Relaxed surfaces of AgSbO3 (F-43m)

Miller indices refer to the conventional cell with roughly a = 10.3 Å. A slab's termination, or an adsorbate's site, needn't be the most stable one. Unless it was free, the lattice is the bulk crystal's, which may come from another functional.

A (111) slab (16 Ag, 48 O and 16 Sb atoms), relaxed in r2SCAN with the first 32 atoms held:
80
Lattice="7.2693 0 0 0 12.5908 0 0 0 26.2707" pbc="T T F"
Sb 0 2.09 11.206
Sb 1.824 5.25 11.206
Sb 5.445 5.25 11.206
Sb 3.635 8.386 11.206
Sb 1.81 11.546 11.206
Sb 5.459 11.546 11.206
O 1.45 0.837 11.651
O 5.819 0.837 11.651
O 3.635 4.621 11.651
O 2.185 7.133 11.651
O 5.085 7.133 11.651
O 0 10.916 11.651
O 0 2.522 13.135
O 1.451 5.034 13.135
O 5.819 5.034 13.135
O 3.635 8.817 13.135
O 2.184 11.33 13.135
O 5.085 11.33 13.135
Sb 0 4.197 14.185
Sb 3.635 10.492 14.185
Ag 1.553 0.896 14.285
Ag 5.717 0.896 14.285
Ag 3.635 4.503 14.285
Ag 2.082 7.192 14.285
Ag 5.187 7.192 14.285
Ag 0 10.798 14.285
O 1.45 3.36 15.219
O 5.819 3.36 15.219
O 0 5.871 15.219
O 2.185 9.655 15.219
O 5.085 9.655 15.219
O 3.635 12.167 15.219
O 0.691 0.602 6.813
Ag 2.003 2.176 7.517
O 0.014 10.305 7.676
O 3.591 3.57 7.799
Sb 3.602 5.54 8.047
Sb 0.051 12.197 8.265
Ag 5.31 2.521 8.515
Ag 1.718 9.122 8.49
Ag 5.574 9.148 8.497
Ag 3.647 0.328 8.602
Ag 7.255 6.881 8.761
O 5.158 5.532 9.248
O 3.652 8.125 9.203
O 5.641 11.801 9.197
O 7.13 1.473 9.263
O 2.075 5.603 9.263
O 1.645 11.84 9.272
O 1.434 3.36 10.755
O 5.832 3.366 10.786
Ag 3.576 2.158 10.946
O 7.265 5.887 10.857
O 2.16 9.666 10.865
O 5.112 9.667 10.869
O 3.64 12.166 10.869
Ag 0.003 8.416 11.207
O 5.5 7.41 16.351
O 3.613 3.861 16.472
O 5.191 1.172 16.735
O 1.365 7.623 16.746
O 0.004 10.132 16.785
Ag 0.073 0.099 16.905
O 2.265 1.261 16.921
Ag 3.443 6.264 16.865
Sb 7.059 6.411 17.145
Sb 1.846 9.479 17.086
Sb 3.707 12.52 17.103
Sb 5.388 3.207 17.155
Sb 1.812 3.287 17.189
Sb 5.462 9.252 17.164
O 7.251 2.609 17.65
O 1.302 5.174 17.649
O 5.736 5.078 17.73
O 3.579 8.796 17.715
O 5.051 11.199 17.698
O 2.211 11.322 17.688
O 6.562 8.068 18.416
O 4.144 2.51 18.693
O 2.946 3.241 18.91

A (110) slab (12 Ag, 36 O and 12 Sb atoms), relaxed in r2SCAN with the first 24 atoms held:
60
Lattice="7.2693 0 0 0 10.2803 0 0 0 26.0374" pbc="T T F"
Ag 3.635 9.182 10.937
Sb 3.635 3.85 11.208
Sb 0 8.99 11.194
Ag 0 4.042 11.466
O 1.451 0 11.568
O 5.819 0 11.568
O 2.185 2.57 11.569
O 5.085 2.57 11.569
O 3.635 0.519 13.019
Sb 1.824 1.29 13.019
Sb 5.445 1.29 13.019
O 0 2.051 13.019
O 3.635 4.621 13.019
Ag 1.553 6.238 13.019
Ag 5.717 6.238 13.019
O 0 8.229 13.019
O 1.451 0 14.469
O 5.819 0 14.469
O 2.185 2.57 14.469
O 5.085 2.57 14.469
Ag 0 4.042 14.571
Sb 3.635 3.85 14.829
Sb 0 8.99 14.843
Ag 3.635 9.182 15.101
O 1.51 10.18 7.177
O 5.76 10.18 7.177
Ag 3.635 9.77 7.386
Sb 0 9.101 7.691
O 1.375 7.596 7.902
O 5.894 7.596 7.902
O 3.635 6.59 8.859
Ag 2.223 1.292 9.212
Ag 5.046 1.292 9.212
O 0 5.522 9.331
O 3.635 3.146 9.383
Sb 1.759 6.446 9.39
Sb 5.511 6.446 9.39
O 0 9.809 9.456
O 2.162 5.19 10.836
O 5.107 5.19 10.836
O 1.505 7.743 10.798
O 5.765 7.743 10.798
O 2.162 5.19 15.201
O 5.107 5.19 15.201
O 1.505 7.743 15.239
O 5.765 7.743 15.239
Sb 1.759 6.446 16.647
Sb 5.511 6.446 16.647
O 0 9.809 16.581
O 3.635 3.146 16.655
O 0 5.522 16.707
Ag 2.223 1.292 16.826
Ag 5.046 1.292 16.826
O 3.635 6.59 17.178
O 1.375 7.596 18.136
O 5.894 7.596 18.136
Sb 0 9.101 18.347
Ag 3.635 9.77 18.651
O 1.51 10.18 18.86
O 5.76 10.18 18.86

A (111) slab (8 Ag, 24 O and 8 Sb atoms), relaxed in r2SCAN with the first 17 atoms held:
40
Lattice="7.2693 0 0 -3.6346 6.2954 0 0 0 24.7873" pbc="T T F"
Sb 0 4.197 10.619
Ag 1.553 0.896 10.718
Ag 5.717 0.896 10.718
Ag 3.635 4.503 10.718
O -1.45 3.36 11.652
O 1.45 3.36 11.652
O 0 5.871 11.652
O 2.184 1.261 13.135
O 5.085 1.261 13.135
O 3.635 3.773 13.135
Ag 0 0 13.254
Sb -1.81 3.152 13.575
Sb 1.81 3.152 13.575
Sb 0 6.287 13.575
O 0 2.523 14.02
O -1.45 5.034 14.02
O 1.45 5.034 14.02
O -1.418 3.378 6.926
O 1.418 3.378 6.926
O 0 5.834 6.926
Ag 3.635 2.098 7.309
O 1.446 0.835 7.638
O 5.824 0.835 7.638
Sb 0 2.165 7.571
O 3.635 4.626 7.638
Sb -1.759 5.213 7.571
Sb 1.759 5.213 7.571
O 0 2.519 9.479
O -1.454 5.036 9.479
O 1.454 5.036 9.479
O 3.635 0.437 15.465
O 2.196 2.929 15.465
O 5.073 2.929 15.465
Sb 3.635 2.098 16.535
Ag 0 1.645 17.102
Ag -2.21 5.473 17.102
Ag 2.21 5.473 17.102
O 2.097 1.211 17.505
O 5.172 1.211 17.505
O 3.635 3.874 17.505

A (311) slab (16 Ag, 48 O and 16 Sb atoms), relaxed in r2SCAN with the first 29 atoms held:
80
Lattice="7.2693 0 0 -3.6346 12.0548 0 0 0 26.7985" pbc="T T F"
O 0 7.45 11.387
O -2.185 8.983 11.536
O 2.185 8.983 11.536
Ag 3.635 1.415 12.024
O 3.635 11.18 11.999
Sb 0 1.1 12.088
Sb -1.824 7.125 12.076
Sb 1.824 7.125 12.076
O 0 3.066 12.163
O -1.451 5.263 12.624
O 1.451 5.263 12.624
O 3.635 6.797 12.773
Ag 3.635 4.224 13.348
O 1.45 0.88 13.399
O 5.819 0.88 13.399
Sb 0 4.375 13.632
Ag -2.082 10.331 13.799
Ag 2.082 10.331 13.799
O -1.451 7.887 13.861
O 1.451 7.887 13.861
O 3.635 1.971 14.487
O 1.45 3.503 14.636
O 5.819 3.503 14.636
O 0 5.701 15.098
Ag 3.635 7.99 15.123
Sb 1.81 1.646 15.176
Sb 5.459 1.646 15.176
Sb 0 7.675 15.187
O 0 9.641 15.262
Sb 3.559 3.22 7.316
O -1.175 11.331 7.421
O 2.143 6.748 7.662
O -2.059 7.064 7.709
Ag -1.572 9.244 7.766
O 5.034 2.066 7.888
Ag 0.013 6.68 8.058
Ag 1.462 8.957 8.112
O -0.052 0.583 8.238
O 2.131 2.273 8.213
O 3.784 4.537 8.779
Sb 1.824 0.432 8.865
Sb 3.664 6.583 8.921
Sb 5.489 0.612 9.073
O 3.584 8.597 9.065
O 2.089 10.756 9.519
O 3.659 0.387 9.706
O -2.138 10.752 9.738
O 2.279 6.298 10.332
O 5.046 6.329 10.317
Ag -0.058 9.685 10.418
Sb 3.623 9.854 10.556
O 1.382 1.328 10.661
Ag 2.036 3.762 10.674
Ag 5.128 3.889 10.739
O 5.814 1.47 10.76
O -1.458 11.819 15.787
O -0.015 1.272 15.857
O 1.421 11.881 15.873
O -1.563 7.491 16.414
O 1.545 7.455 16.43
Ag 3.611 10.814 16.658
Ag 5.631 4.876 16.79
Sb -0.028 10.884 16.827
O 4.994 2.58 16.877
O 2.191 2.34 17.032
O -1.56 9.924 17.713
O 1.505 9.915 17.699
Ag 2.301 4.388 17.824
Ag 0.403 2.082 18.18
O 3.574 0.105 18.335
Sb -1.791 8.036 18.256
Sb 1.742 8.027 18.251
Sb 4.324 1.852 18.532
O 3.604 8.576 18.499
O 5.212 6.215 18.77
O 1.965 6.222 18.913
Ag -0.074 5.325 19.138
O -0.018 8.099 19.129
O 6.011 1.684 19.358
O 3.304 3.139 19.401

A (100) slab (8 Ag, 24 O and 8 Sb atoms), relaxed in r2SCAN with the first 19 atoms held:
40
Lattice="7.2693 0 0 0 7.2693 0 0 0 25.2588" pbc="T T F"
O 2.185 1.45 10.868
O 5.085 1.45 10.868
O 2.185 5.819 10.868
O 5.085 5.819 10.868
O 0 0 11.387
Sb 1.824 0 12.148
Sb 5.445 0 12.148
Ag 2.082 3.635 12.34
Ag 5.187 3.635 12.34
O 3.635 0 12.919
O 1.451 1.451 13.438
O 5.819 1.451 13.438
O 1.451 5.819 13.438
O 5.819 5.819 13.438
O 0 3.635 13.957
Ag 3.635 2.082 14.536
Ag 3.635 5.187 14.536
Sb 0 1.824 14.728
Sb 0 5.445 14.728
Ag 1.554 0 8.116
Ag 5.716 0 8.115
O 2.08 2.093 8.297
O 5.189 2.093 8.296
O 2.08 5.177 8.297
O 5.189 5.176 8.296
O 3.635 0 8.738
Ag 0 2.269 8.739
Ag 0 5.001 8.739
Sb 3.635 1.854 9.587
Sb 3.635 5.415 9.587
O 3.634 3.635 10.327
O 7.258 0 15.406
O 5.63 2.167 15.917
O 5.63 5.102 15.917
O 1.353 2.258 16.119
O 1.353 5.011 16.119
Sb 5.388 3.635 17.093
Sb 1.521 3.635 17.504
O 3.625 3.635 17.67
O 6.828 3.635 18.284

A (210) slab (20 Ag, 60 O and 20 Sb atoms), relaxed in r2SCAN with the first 38 atoms held:
100
Lattice="10.2803 0 0 -5.1402 11.4938 0 0 0 25.8938" pbc="T T F"
O 0 7.36 10.88
Ag 1.098 5.088 10.972
O -2.57 6.664 11.113
Sb 6.43 5.174 11.229
Sb -1.29 10.926 11.221
O 5.14 3.68 11.334
Ag 4.042 10.668 11.307
O 2.57 2.984 11.565
O -2.051 9.195 11.798
O 2.051 9.195 11.798
O 7.71 3.913 12.03
O 0 3.216 12.261
Ag 4.042 7.722 12.288
Sb 1.29 1.722 12.366
Sb -1.29 7.464 12.374
O 2.57 0.232 12.482
Ag 6.238 1.808 12.623
O 0 11.03 12.715
O -0.519 5.747 12.947
O 5.66 5.747 12.947
O 0 0.464 13.179
Ag -4.042 9.686 13.27
O 2.57 11.261 13.411
Sb -1.29 4.029 13.519
Sb 1.29 9.772 13.528
Ag 4.042 3.772 13.605
O 0 8.278 13.632
O -2.57 7.581 13.864
O 2.051 2.299 14.096
O 8.229 2.299 14.096
O 2.57 8.51 14.329
Ag 4.042 0.826 14.587
O 5.14 7.814 14.56
Sb 8.99 0.568 14.673
Sb 6.43 6.319 14.664
O 7.71 4.83 14.781
Ag 1.098 6.405 14.922
O 0 4.134 15.014
O 3.216 10.764 6.416
O 7.495 3.445 6.683
Ag 8.274 1.417 6.82
O 5.092 5.441 7.493
O 2.226 5.765 7.535
O 4.253 7.928 7.791
Ag 1.311 3.793 7.888
Sb 6.285 4.041 7.934
Sb 3.753 9.748 7.852
O 0.089 1.886 8.009
Ag -1.263 9.394 8.247
O 0.695 8.323 8.263
Ag 0.181 6.168 8.454
O 5.448 10.471 8.453
O 5.185 2.662 8.587
Sb 3.698 6.216 8.744
O 2.642 1.95 8.794
Sb 1.215 0.659 8.991
O 2.756 9.989 9.445
O 7.302 4.535 9.48
O 3.182 4.542 9.626
O -2.6 10.806 9.633
Ag -0.927 3.353 9.882
Sb 3.888 2.803 10.092
O 5.213 6.418 10.15
O 2.648 7.196 10.109
Sb 1.291 8.656 10.076
O 0.036 10.155 10.061
Ag 6.293 8.554 10.378
O 0.417 1.029 10.684
O 4.603 1.158 10.757
O 4.642 10.328 15.132
O 0.573 10.356 15.277
Ag 6.228 2.863 15.547
O 5.146 5.067 15.613
Sb 3.877 8.673 15.798
O 0.043 1.265 15.861
Sb 1.188 2.841 15.89
O 2.488 4.31 15.931
O 7.659 0.717 16.084
Ag -0.937 8.455 16.077
O 3.189 6.925 16.269
O -2.972 6.961 16.376
O 5.061 0.954 16.766
O 2.425 1.519 16.797
Ag -3.849 10.925 16.801
Sb 3.765 5.256 17.118
O 2.711 9.508 17.1
Sb 1.303 10.934 17.066
O 5.349 8.895 17.224
O 0.142 3.117 17.592
O 4.369 3.54 17.842
O 0.147 9.528 17.821
Ag 8.751 1.71 17.915
Ag 0.384 5.162 17.971
Sb 6.387 7.459 17.985
Ag 1.398 7.746 18.008
Sb 3.869 1.692 18.143
O 5.093 6.113 18.322
O 2.325 5.789 18.421
O 7.179 0.418 18.569
O -2.697 7.93 19.253

A (331) slab (40 Ag, 120 O and 40 Sb atoms), relaxed in r2SCAN with the first 80 atoms held:
200
Lattice="14.5386 0 0 3.6346 15.8431 0 0 0 26.1923" pbc="T T F"
O 3.635 7.834 10.976
O 10.904 7.834 10.976
Sb 1.81 7.092 11.15
Sb 5.459 7.092 11.15
Sb 9.08 7.092 11.15
Sb 12.728 7.092 11.15
Sb 3.635 15.006 11.159
Sb 10.904 15.006 11.159
O 7.269 6.342 11.327
O 14.539 6.342 11.327
Ag 7.269 15.252 11.366
Ag 14.539 15.252 11.366
O 5.085 13.843 11.804
O 9.454 13.843 11.804
O 12.354 13.843 11.804
O 16.723 13.843 11.804
O 3.635 3.84 11.917
O 10.904 3.84 11.917
Ag 3.635 10.128 12.03
Ag 10.904 10.128 12.03
O 5.819 8.671 12.268
O 8.719 8.671 12.268
O 13.089 8.671 12.268
O 15.989 8.671 12.268
Sb 7.269 10 12.325
Sb 14.539 10 12.325
Ag 2.082 1.902 12.374
Ag 5.187 1.902 12.374
Ag 9.351 1.902 12.374
Ag 12.457 1.902 12.374
O 5.819 11.341 12.393
O 8.72 11.341 12.393
O 13.088 11.341 12.393
O 15.989 11.341 12.393
O 7.269 0.328 12.745
O 14.539 0.328 12.745
O 2.184 6.17 12.858
O 5.085 6.17 12.858
O 9.453 6.17 12.858
O 12.355 6.17 12.858
O 7.269 13.671 13.334
O 14.539 13.671 13.334
Sb 3.635 5 13.518
Sb 10.904 5 13.518
Sb 5.445 12.929 13.509
Sb 9.094 12.929 13.509
Sb 12.714 12.929 13.509
Sb 16.363 12.929 13.509
Ag 7.269 5.246 13.725
Ag 14.539 5.246 13.725
O 3.635 12.179 13.686
O 10.904 12.179 13.686
O 2.185 3.837 14.162
O 5.085 3.837 14.162
O 9.454 3.837 14.162
O 12.354 3.837 14.162
O 7.269 9.677 14.275
O 14.539 9.677 14.275
Ag 3.635 0.121 14.389
Ag 10.904 0.121 14.389
O 5.085 14.508 14.627
O 9.454 14.508 14.627
O 12.354 14.508 14.627
O 16.723 14.508 14.627
Ag 5.717 7.739 14.732
Ag 8.822 7.739 14.732
Ag 12.986 7.739 14.732
Ag 16.091 7.739 14.732
Sb 3.635 15.837 14.684
Sb 10.904 15.837 14.684
O 1.451 1.335 14.751
O 5.819 1.335 14.751
O 8.72 1.335 14.751
O 13.088 1.335 14.751
O 3.635 6.165 15.103
O 10.904 6.165 15.103
O 5.819 12.007 15.217
O 8.72 12.007 15.217
O 13.088 12.007 15.217
O 15.989 12.007 15.217
O 4.436 12.885 6.948
O 11.94 13.014 6.981
O 14.509 7.495 7.256
O 9.524 15.775 7.399
O 16.812 15.802 7.352
Ag 6.759 12.613 7.496
Ag 13.991 13.545 7.471
Ag 1.56 6.12 7.702
Ag 12.926 6.132 7.716
O 8.645 9.991 7.703
Sb 3.374 14.199 7.731
Sb 10.625 14.162 7.701
O 4.942 15.536 7.686
O 12.241 15.547 7.675
O 9.051 13.065 7.79
O 15.972 10.147 7.921
O 16.125 13.328 7.921
O 3.326 4.893 8.006
O 11.199 4.866 8.01
Ag 10.816 9.911 7.994
O 13.009 10.152 7.976
Ag 3.625 10.088 8.082
O 5.793 10.397 8.083
Ag 10.337 7.068 8.17
Ag 4.044 7.152 8.245
O 3.61 0.874 8.306
O 10.893 0.857 8.304
O 7.25 2.086 8.529
O 14.522 2.115 8.511
Sb 14.485 8.991 8.609
Sb 12.751 1.249 8.737
Sb 5.47 1.258 8.737
Sb 1.742 1.192 8.787
Sb 9.017 1.214 8.775
Sb 7.258 9.3 8.81
Ag 15.725 11.812 9.301
O 13.051 7.92 9.432
O 15.981 7.947 9.438
O 5.878 7.979 9.363
O 8.618 7.95 9.419
Ag 12.562 11.798 9.505
O 5.049 2.921 9.619
O 9.47 2.924 9.565
Ag 14.535 4.373 9.638
O 3.759 13.844 9.586
O 11.035 13.874 9.576
O 2.192 2.813 9.742
O 12.311 2.786 9.809
Sb 3.575 4.25 9.859
Sb 10.942 4.241 9.867
Ag 7.267 4.293 9.892
Ag 8.944 12.125 9.851
Ag 5.226 11.934 9.973
O 5.076 5.501 10.066
O 9.45 5.484 10.083
O 2.07 5.398 10.237
O 12.456 5.39 10.243
O 14.548 10.268 10.287
O 13.038 0.233 10.351
O 5.753 0.294 10.398
O 7.337 10.41 10.384
O 1.501 0.346 10.514
O 8.769 0.399 10.523
O 7.285 3.7 15.704
O 14.547 3.67 15.707
Ag 10.867 10.914 15.779
Ag 3.623 10.958 15.813
Sb 1.82 2.89 15.939
Sb 9.102 2.894 15.928
Sb 12.721 2.913 15.91
Sb 5.453 2.954 15.907
Sb 7.228 10.935 15.942
Sb 14.592 10.863 15.923
O 3.654 2.164 16.039
O 10.92 2.176 16.063
O 3.64 15.325 16.545
O 13.374 9.405 16.571
O 8.419 9.5 16.619
O 16.199 9.799 16.638
O 5.617 9.861 16.635
O 11.024 15.339 16.589
Ag 7.349 5.896 16.713
Ag 14.388 5.877 16.727
O 1.848 7.036 16.797
O 5.299 7.118 16.829
Ag 12.908 13.774 16.92
O 12.343 4.56 16.988
Sb 3.594 5.824 16.993
Sb 10.888 5.846 16.987
O 2.234 4.441 17.112
O 5.044 4.531 17.052
O 9.494 4.51 17.059
O 1.455 1.739 17.545
O 8.632 1.895 17.546
O 9.422 7.089 17.464
O 14.414 11.974 17.532
O 7.206 12.102 17.542
O 5.876 2.035 17.594
O 13.26 2.101 17.63
O 12.272 7.061 17.658
O 10.897 9.621 17.652
Ag 8.444 13.799 17.801
Ag 15.585 13.688 17.86
Ag 5.691 13.831 17.858
Ag 3.523 0.665 18.038
Sb 7.148 0.649 18.09
Sb 14.354 0.563 18.063
Sb 2.007 8.502 18.074
Sb 5.262 8.602 18.066
Sb 9.125 8.903 18.329
Sb 12.684 8.929 18.335
O 3.619 9.57 18.513
Ag 10.466 0.147 18.603
O 3.541 7.019 18.609
O 16.256 15.546 18.614
O 9.159 15.554 18.72
O 14.992 8.448 19.067
O 6.802 8.473 19.072
O 4.665 15.362 19.096
O 12.081 15.703 19.232

A (331) slab (40 Ag, 120 O and 40 Sb atoms), relaxed in r2SCAN with the first 80 atoms held:
200
Lattice="14.5386 0 0 3.6346 15.8431 0 0 0 26.1923" pbc="T T F"
O 3.635 7.834 10.976
O 10.904 7.834 10.976
Sb 1.81 7.092 11.15
Sb 5.459 7.092 11.15
Sb 9.08 7.092 11.15
Sb 12.728 7.092 11.15
Sb 3.635 15.006 11.159
Sb 10.904 15.006 11.159
O 7.269 6.342 11.327
O 14.539 6.342 11.327
Ag 7.269 15.252 11.366
Ag 14.539 15.252 11.366
O 5.085 13.843 11.804
O 9.454 13.843 11.804
O 12.354 13.843 11.804
O 16.723 13.843 11.804
O 3.635 3.84 11.917
O 10.904 3.84 11.917
Ag 3.635 10.128 12.03
Ag 10.904 10.128 12.03
O 5.819 8.671 12.268
O 8.719 8.671 12.268
O 13.089 8.671 12.268
O 15.989 8.671 12.268
Sb 7.269 10 12.325
Sb 14.539 10 12.325
Ag 2.082 1.902 12.374
Ag 5.187 1.902 12.374
Ag 9.351 1.902 12.374
Ag 12.457 1.902 12.374
O 5.819 11.341 12.393
O 8.72 11.341 12.393
O 13.088 11.341 12.393
O 15.989 11.341 12.393
O 7.269 0.328 12.745
O 14.539 0.328 12.745
O 2.184 6.17 12.858
O 5.085 6.17 12.858
O 9.453 6.17 12.858
O 12.355 6.17 12.858
O 7.269 13.671 13.334
O 14.539 13.671 13.334
Sb 3.635 5 13.518
Sb 10.904 5 13.518
Sb 5.445 12.929 13.509
Sb 9.094 12.929 13.509
Sb 12.714 12.929 13.509
Sb 16.363 12.929 13.509
Ag 7.269 5.246 13.725
Ag 14.539 5.246 13.725
O 3.635 12.179 13.686
O 10.904 12.179 13.686
O 2.185 3.837 14.162
O 5.085 3.837 14.162
O 9.454 3.837 14.162
O 12.354 3.837 14.162
O 7.269 9.677 14.275
O 14.539 9.677 14.275
Ag 3.635 0.121 14.389
Ag 10.904 0.121 14.389
O 5.085 14.508 14.627
O 9.454 14.508 14.627
O 12.354 14.508 14.627
O 16.723 14.508 14.627
Ag 5.717 7.739 14.732
Ag 8.822 7.739 14.732
Ag 12.986 7.739 14.732
Ag 16.091 7.739 14.732
Sb 3.635 15.837 14.684
Sb 10.904 15.837 14.684
O 1.451 1.335 14.751
O 5.819 1.335 14.751
O 8.72 1.335 14.751
O 13.088 1.335 14.751
O 3.635 6.165 15.103
O 10.904 6.165 15.103
O 5.819 12.007 15.217
O 8.72 12.007 15.217
O 13.088 12.007 15.217
O 15.989 12.007 15.217
O 4.45 12.891 6.95
O 11.932 13.017 6.969
O 14.508 7.489 7.256
O 9.523 15.773 7.399
O 16.815 15.804 7.353
Ag 6.763 12.606 7.495
Ag 13.992 13.53 7.464
Ag 1.55 6.11 7.72
Ag 12.923 6.12 7.718
O 8.639 10.005 7.712
Sb 3.377 14.198 7.73
Sb 10.624 14.161 7.702
O 4.943 15.538 7.687
O 12.239 15.546 7.678
O 9.046 13.068 7.807
O 15.96 10.143 7.904
O 16.133 13.322 7.91
O 3.322 4.889 8.009
O 11.192 4.855 8.01
Ag 10.812 9.923 8.013
O 13.003 10.153 7.982
Ag 3.609 10.104 8.088
O 5.784 10.399 8.09
Ag 10.341 7.066 8.176
O 3.61 0.881 8.302
O 10.893 0.861 8.303
Ag 4.034 7.161 8.252
O 7.249 2.086 8.527
O 14.523 2.118 8.515
Sb 14.483 8.991 8.605
Sb 12.751 1.249 8.737
Sb 5.47 1.258 8.736
Sb 1.742 1.193 8.788
Sb 9.016 1.214 8.776
Sb 7.252 9.302 8.813
Ag 15.712 11.818 9.301
O 13.051 7.923 9.437
O 15.982 7.945 9.436
O 5.877 7.979 9.364
O 8.618 7.955 9.42
Ag 12.562 11.792 9.53
O 5.051 2.92 9.623
O 9.466 2.92 9.575
O 3.759 13.845 9.586
O 11.037 13.871 9.578
Ag 14.532 4.367 9.651
O 2.193 2.81 9.75
O 12.31 2.783 9.814
Sb 3.577 4.247 9.86
Sb 10.939 4.238 9.868
Ag 7.266 4.292 9.893
Ag 9.01 12.081 9.854
Ag 5.214 11.931 9.972
O 5.075 5.502 10.066
O 9.449 5.485 10.083
O 2.07 5.396 10.239
O 12.453 5.39 10.242
O 14.554 10.262 10.291
O 13.038 0.232 10.351
O 5.753 0.292 10.397
O 7.337 10.413 10.386
O 1.502 0.344 10.514
O 8.769 0.398 10.523
O 7.285 3.703 15.7
O 14.547 3.67 15.705
Ag 10.87 10.932 15.78
Ag 3.62 10.972 15.822
Sb 1.819 2.889 15.939
Sb 9.101 2.894 15.929
Sb 12.721 2.913 15.909
Sb 5.454 2.956 15.908
Sb 7.227 10.933 15.941
Sb 14.593 10.861 15.924
O 3.655 2.166 16.039
O 10.92 2.178 16.062
O 3.64 15.326 16.546
O 13.376 9.399 16.566
O 8.414 9.494 16.614
O 16.204 9.793 16.631
O 5.61 9.867 16.634
O 11.023 15.343 16.59
Ag 7.345 5.895 16.714
Ag 14.385 5.874 16.73
O 1.841 7.033 16.793
O 5.291 7.125 16.831
Ag 12.908 13.779 16.924
O 5.045 4.538 17.049
O 12.345 4.564 16.986
Sb 3.59 5.824 16.993
Sb 10.887 5.847 16.987
O 2.234 4.439 17.114
O 9.494 4.511 17.061
O 1.453 1.738 17.542
O 8.63 1.894 17.541
O 9.42 7.092 17.458
O 14.414 11.962 17.535
O 7.211 12.094 17.541
O 5.881 2.054 17.599
O 13.259 2.104 17.631
O 10.896 9.629 17.64
O 12.265 7.064 17.667
Ag 5.681 13.838 17.849
Ag 8.439 13.793 17.79
Ag 15.58 13.684 17.862
Ag 3.507 0.667 18.037
Sb 14.345 0.561 18.066
Sb 7.138 0.655 18.089
Sb 2.005 8.498 18.072
Sb 5.261 8.609 18.066
Sb 9.126 8.904 18.323
Sb 12.684 8.934 18.331
O 3.615 9.568 18.516
Ag 10.454 0.15 18.605
O 3.529 7.016 18.609
O 16.248 15.545 18.613
O 9.132 15.563 18.692
O 14.986 8.45 19.06
O 6.803 8.48 19.07
O 4.656 15.37 19.104
O 12.059 15.72 19.248
